Relaxed structures from a DFT study of the aqueous cleavage of the Sn-O bond of Sn(OH)3-OZn(OH)(H2O)2 (a cluster model of an oxide of In, Ga, Zn or Sn, such as IGZO or ITO) by HF2⁻; 3 further explicit waters

They can include metastable forms and fragments. Learned potentials proposed many of the starting structures.

The reactants' complex (2 F, 15 H, 10 O, 1 Sn and 1 Zn atoms, charge -1, singlet), relaxed in B3LYP-D4 in a continuum of water:
29
pbc="F F F"
O -1.516 -0.859 -2.576
Zn -1.566 -0.172 -0.712
O -0.957 1.765 -0.818
O -3.308 -0.215 0.235
O -0.252 -1.033 0.477
Sn 0.88 0.081 1.897
O 0.736 -1.471 3.163
O -0.472 1.567 1.802
O 2.308 0.168 0.449
F 0.825 -0.829 -3.28
F -2.883 0.772 2.389
O 2.073 0.98 3.291
O 1.44 1.358 -1.892
O 1.79 -2.083 -1.14
H -0.531 -0.88 -2.922
H -0.06 1.73 -1.27
H -0.75 1.919 0.149
H -3.177 0.228 1.198
H -4.021 0.269 -0.211
H 0.191 -2.167 2.762
H -1.387 1.263 2.08
H 3.142 0.512 0.807
H -1.877 -1.752 -2.689
H 2.243 1.903 3.05
H 0.362 -1.581 -0.066
H 1.25 0.573 -2.466
H 1.823 0.968 -1.069
H 1.472 -1.666 -1.98
H 2.223 -1.347 -0.658

The products' complex (2 F, 15 H, 10 O, 1 Sn and 1 Zn atoms, charge -1, singlet), relaxed in B3LYP-D4 in a continuum of water:
29
pbc="F F F"
O 2.942 -0.536 3.507
Zn 1.599 -0.266 2.195
O 0.434 1.348 2.631
O 2.072 -0.024 0.251
O 0.128 -1.678 2.045
Sn -1.719 0.723 -0.664
O -1.083 -1.197 -0.173
O -1.682 0.19 -2.655
O 0.224 1.439 -0.79
F -3.65 0.07 -0.527
F -2.454 2.569 -1.136
O 1.231 -2.055 -1.323
O 0.703 -0.571 -3.625
O -1.783 1.209 1.354
H 3.562 -1.224 3.226
H -1.807 -1.826 -0.318
H 0.854 2.201 2.439
H 1.942 -0.854 -0.282
H 1.373 0.599 -0.155
H -0.452 1.337 2.111
H -2.071 0.89 -3.201
H 0.273 2.313 -0.373
H -0.493 -1.677 2.79
H 1.18 -1.594 -2.193
H 0.349 -1.846 -0.923
H 1.268 0.216 -3.648
H -0.177 -0.244 -3.282
H -0.421 -1.499 1.206
H -2.343 1.985 1.51

An intermediate (2 F, 15 H, 10 O, 1 Sn and 1 Zn atoms, charge -1, singlet), relaxed in B3LYP-D4 in a continuum of water:
29
pbc="F F F"
O 2.05 2.483 -0.469
Zn 1.01 0.928 -0.857
O -0.936 1.192 -1.397
O 1.637 -0.235 -2.413
O 0.816 -0.312 0.679
Sn -0.809 -1.539 1.201
O 0.217 -3.136 0.391
O -1.756 0.093 2.012
O -1.735 -1.16 -0.615
F -2.31 -2.774 1.813
F 0.137 -1.862 2.978
O 0.862 -2.722 -2.142
O -1.812 2.492 0.775
O 0.584 3.77 1.316
H 2.19 3.025 -1.259
H -0.289 -3.956 0.501
H -1.326 1.774 -0.683
H 1.375 -1.207 -2.312
H 2.597 -0.224 -2.55
H -1.331 0.283 -1.195
H -2.579 -0.165 2.454
H -1.484 -1.836 -1.263
H 1.361 -0.086 1.447
H 0.632 -2.917 -1.183
H 1.547 -3.364 -2.382
H -0.981 2.954 1.046
H -1.811 1.635 1.281
H 0.964 3.557 2.181
H 1.179 3.31 0.646

An intermediate (2 F, 15 H, 10 O, 1 Sn and 1 Zn atoms, charge -1, singlet), relaxed in B3LYP-D4 in a continuum of water:
29
pbc="F F F"
O -1.981 -1.693 1.118
Zn -1.112 0.109 0.924
O -1.528 1.515 2.248
O -1.554 0.764 -0.912
O 0.785 -0.427 0.748
Sn 1.4 -1.778 -0.824
O 1.943 -2.964 -2.411
O -0.34 -2.871 -0.417
O 2.476 -2.803 0.591
F -0.385 3.538 1.492
F 3.034 -0.578 -1.064
O 0.332 -0.549 -2.11
O 1.797 2.22 0.574
O -1.272 3.424 -0.952
H -2.894 -1.74 0.792
H -1.047 2.404 1.985
H -1.267 1.304 3.158
H -0.835 0.334 -1.485
H -1.458 1.755 -0.993
H 2.535 -3.668 -2.104
H -0.721 -3.23 -1.233
H 1.943 -3.54 0.926
H -1.398 -2.26 0.477
H 0.937 0.025 -2.604
H 1.161 -0.737 1.587
H 1.026 2.722 0.926
H 1.505 1.284 0.589
H -0.963 3.554 -0.012
H -2.12 3.887 -1.013

An intermediate (2 F, 15 H, 10 O, 1 Sn and 1 Zn atoms, charge -1, singlet), relaxed in B3LYP-D4 in a continuum of water:
29
pbc="F F F"
O 1.946 -0.004 2.924
Zn 0.391 -0.154 1.856
O -0.589 1.536 1.429
O -1.003 -1.562 2.228
O 0.639 -0.675 -0.179
Sn -1.34 -0.973 -1.606
O -0.214 -2.494 -2.335
O -2.053 0.624 -0.557
O -1.981 -2.16 -0.053
F 1.095 3.094 0.38
F -0.333 0.351 -2.818
O -2.956 -1.102 -2.824
O 3.063 2.329 2.042
O 1.733 1.291 -1.327
H 2.495 -0.798 2.859
H -1.197 1.267 0.675
H 0.058 2.209 1.029
H -1.713 -1.282 2.826
H -1.446 -1.826 1.341
H 0.278 -2.201 -3.119
H -2.231 1.361 -1.161
H -1.794 -3.095 -0.234
H 2.714 1.462 2.374
H -2.817 -1.778 -3.505
H 1.168 -1.483 -0.299
H 2.362 2.649 1.427
H 1.484 2.054 -0.722
H 1.183 0.101 -0.619
H 1.056 1.261 -2.033
